Relaxed surfaces of PtPd2B (C2/c)

Miller indices refer to the conventional cell with roughly a = 8.8 Å, b = 5.1 Å, c = 5.6 Å, beta = 121.3°. A slab's termination, or an adsorbate's site, needn't be the most stable one. Unless it was free, the lattice is the bulk crystal's, which may come from another functional.

A (31-2) slab with S added as an adsorbate (B32Pd64Pt32S), relaxed in r2SCAN with the first 66 atoms held:
129
Lattice="11.2462 0 0 0.7918 16.8399 0 0 0 23.295" pbc="T T F"
Pt 5.515 12.982 6.284
Pt 11.138 12.982 6.284
Pd 1.39 7.026 6.845
Pd 7.013 7.026 6.845
Pd 4.678 15.579 6.838
Pd 10.301 15.579 6.838
Pd 3.047 1.672 6.86
Pd 8.67 1.672 6.86
Pd 0.604 10.112 6.903
Pd 6.227 10.112 6.903
Pt 2.204 4.349 7.019
Pt 7.827 4.349 7.019
B 3.322 6.022 7.001
B 8.945 6.022 7.001
B 1.013 14.524 6.973
B 6.636 14.524 6.973
Pd 0.273 2.3 7.22
Pd 5.896 2.3 7.22
Pd 5.089 5.043 7.232
Pd 10.712 5.043 7.232
Pd 3.416 10.65 7.171
Pd 9.04 10.65 7.171
Pd 2.767 13.534 7.171
Pd 8.39 13.534 7.171
Pt 4.128 7.899 7.276
Pt 9.751 7.899 7.276
Pt 1.757 16.411 7.279
Pt 7.38 16.411 7.279
B 5.159 11.699 7.741
B 10.782 11.699 7.741
B 5.987 8.364 8.043
B 11.61 8.364 8.043
B 2.805 0.051 8.06
B 8.428 0.051 8.06
Pd 3.741 3.234 9.009
Pd 9.364 3.234 9.009
Pd 1.317 11.811 8.997
Pd 6.94 11.811 8.997
Pt 4.579 0.417 9.094
Pt 10.202 0.417 9.094
Pd 2.948 6.095 9.146
Pd 8.571 6.095 9.146
Pt 2.138 8.788 9.069
Pt 7.761 8.788 9.069
Pd 6.175 14.567 9.07
Pd 11.798 14.567 9.07
B 5.591 2.207 9.245
B 11.214 2.207 9.245
B 3.085 10.592 9.23
B 8.708 10.592 9.23
Pt 4.134 12.459 9.401
Pt 9.757 12.459 9.401
Pd 3.381 15.193 9.449
Pd 9.004 15.193 9.449
Pd 1.79 1.2 9.538
Pd 7.413 1.2 9.538
Pt 0.855 4.069 9.464
Pt 6.478 4.069 9.464
Pd 5.736 6.774 9.485
Pd 11.359 6.774 9.485
Pd 4.98 9.613 9.492
Pd 10.603 9.613 9.492
B 2.682 4.404 10.354
B 8.305 4.404 10.354
B 5.891 13.005 10.441
B 11.514 13.005 10.441
Pd 5.176 2.213 11.34
Pd 10.824 2.234 11.344
Pd 3.591 7.803 11.305
Pd 9.212 7.788 11.292
Pd 8.451 10.634 11.31
Pd 2.828 10.651 11.313
Pt 2.099 13.344 11.341
Pt 7.722 13.349 11.319
Pd 1.173 16.212 11.271
Pd 6.772 16.21 11.259
Pt 4.443 4.954 11.39
Pt 10.064 4.953 11.394
B 2.998 15.183 11.535
B 5.487 6.817 11.567
B 11.109 6.822 11.568
B 8.593 15.218 11.555
Pt 3.188 0.154 11.736
Pt 8.827 0.166 11.69
Pd 8.022 2.848 11.727
Pd 2.405 2.854 11.727
Pt 0.813 8.628 11.726
Pt 6.432 8.622 11.718
Pd 5.606 11.321 11.658
Pd 11.228 11.329 11.657
Pd 1.64 5.611 11.793
Pd 7.26 5.604 11.796
Pd 4.829 14.153 11.811
Pd 10.473 14.213 11.765
B 4.982 0.539 12.736
B 10.602 0.561 12.714
B 8.206 9.034 12.739
B 2.586 9.062 12.758
B 3.416 5.739 13.041
B 9.039 5.71 13.054
Pt 6.827 1 13.514
Pt 1.175 1.083 13.538
Pt 4.463 9.497 13.509
Pt 10.068 9.465 13.509
Pd 9.096 12.387 13.519
Pd 5.816 3.872 13.616
Pd 11.428 3.906 13.632
Pd 10.788 6.744 13.63
Pd 5.17 6.758 13.632
Pd 3.534 12.321 13.644
Pd 8.348 15.113 13.58
Pd 2.793 15.312 13.651
B 7.57 2.885 13.828
B 1.953 2.958 13.827
B 5.333 11.347 13.807
B 10.834 11.338 13.788
Pt 6.409 13.057 13.78
Pd 2.35 7.313 13.89
Pd 7.974 7.297 13.896
Pd 1.553 10.419 13.941
Pt 11.83 13.099 13.853
Pd 5.601 15.741 13.936
Pd 3.893 1.846 13.961
Pd 9.525 1.86 13.963
Pd 7.224 10.368 13.977
Pd 11.131 15.823 13.954
Pt 8.671 4.442 14.521
Pt 3.102 4.466 14.519
S 2.331 13.63 15.151

A (31-2) slab with S added as an adsorbate (B32Pd64Pt32S), relaxed in r2SCAN with the first 66 atoms held:
129
Lattice="11.2462 0 0 0.7918 16.8399 0 0 0 23.295" pbc="T T F"
Pt 5.515 12.982 6.284
Pt 11.138 12.982 6.284
Pd 1.39 7.026 6.845
Pd 7.013 7.026 6.845
Pd 4.678 15.579 6.838
Pd 10.301 15.579 6.838
Pd 3.047 1.672 6.86
Pd 8.67 1.672 6.86
Pd 0.604 10.112 6.903
Pd 6.227 10.112 6.903
Pt 2.204 4.349 7.019
Pt 7.827 4.349 7.019
B 3.322 6.022 7.001
B 8.945 6.022 7.001
B 1.013 14.524 6.973
B 6.636 14.524 6.973
Pd 0.273 2.3 7.22
Pd 5.896 2.3 7.22
Pd 5.089 5.043 7.232
Pd 10.712 5.043 7.232
Pd 3.416 10.65 7.171
Pd 9.04 10.65 7.171
Pd 2.767 13.534 7.171
Pd 8.39 13.534 7.171
Pt 4.128 7.899 7.276
Pt 9.751 7.899 7.276
Pt 1.757 16.411 7.279
Pt 7.38 16.411 7.279
B 5.159 11.699 7.741
B 10.782 11.699 7.741
B 5.987 8.364 8.043
B 11.61 8.364 8.043
B 2.805 0.051 8.06
B 8.428 0.051 8.06
Pd 3.741 3.234 9.009
Pd 9.364 3.234 9.009
Pd 1.317 11.811 8.997
Pd 6.94 11.811 8.997
Pt 4.579 0.417 9.094
Pt 10.202 0.417 9.094
Pd 2.948 6.095 9.146
Pd 8.571 6.095 9.146
Pt 2.138 8.788 9.069
Pt 7.761 8.788 9.069
Pd 6.175 14.567 9.07
Pd 11.798 14.567 9.07
B 5.591 2.207 9.245
B 11.214 2.207 9.245
B 3.085 10.592 9.23
B 8.708 10.592 9.23
Pt 4.134 12.459 9.401
Pt 9.757 12.459 9.401
Pd 3.381 15.193 9.449
Pd 9.004 15.193 9.449
Pd 1.79 1.2 9.538
Pd 7.413 1.2 9.538
Pt 0.855 4.069 9.464
Pt 6.478 4.069 9.464
Pd 5.736 6.774 9.485
Pd 11.359 6.774 9.485
Pd 4.98 9.613 9.492
Pd 10.603 9.613 9.492
B 2.682 4.404 10.354
B 8.305 4.404 10.354
B 5.891 13.005 10.441
B 11.514 13.005 10.441
Pd 5.201 2.251 11.344
Pd 3.581 7.795 11.31
Pd 9.205 7.792 11.302
Pd 8.455 10.646 11.31
Pd 2.82 10.652 11.307
Pt 7.711 13.356 11.338
Pd 1.187 16.243 11.281
Pd 6.799 16.219 11.262
Pd 10.885 2.212 11.389
Pt 4.437 4.962 11.392
Pt 10.06 4.952 11.385
Pt 2.081 13.362 11.366
B 3 15.214 11.517
Pt 3.255 0.149 11.599
B 5.492 6.823 11.564
B 11.107 6.819 11.566
B 8.619 15.219 11.553
Pt 8.849 0.165 11.713
Pd 2.42 2.824 11.742
Pd 8.045 2.841 11.728
Pt 0.802 8.624 11.719
Pt 6.427 8.629 11.717
Pd 5.62 11.322 11.651
Pd 11.236 11.32 11.652
Pd 1.626 5.591 11.808
Pd 7.248 5.584 11.808
Pd 4.839 14.178 11.804
Pd 10.454 14.181 11.777
B 4.995 0.597 12.688
B 2.576 9.069 12.749
B 8.192 9.057 12.745
B 10.639 0.544 12.756
B 9.037 5.726 13.04
B 3.401 5.798 13.015
Pt 6.813 1.013 13.54
Pt 4.44 9.516 13.511
Pt 10.047 9.495 13.519
Pd 5.8 3.8 13.604
Pd 11.411 3.904 13.63
Pd 5.168 6.765 13.627
Pd 10.78 6.76 13.63
Pd 3.452 12.329 13.569
Pd 9.063 12.393 13.571
Pd 2.642 15.015 13.589
Pd 8.259 15.133 13.571
Pt 1.165 1.065 13.757
B 7.604 2.885 13.837
B 1.94 2.986 13.789
B 5.241 11.398 13.798
B 10.812 11.372 13.804
Pt 0.671 13.032 13.796
Pt 6.333 13.091 13.793
Pd 2.339 7.33 13.902
Pd 7.967 7.308 13.887
Pd 7.172 10.408 13.943
Pd 11.121 15.75 13.92
Pd 9.524 1.862 13.966
Pd 1.523 10.375 13.95
Pd 5.472 15.82 13.982
Pd 3.865 1.719 14.098
Pt 3.178 4.431 14.435
Pt 8.669 4.469 14.519
S 3.487 16.644 15.037
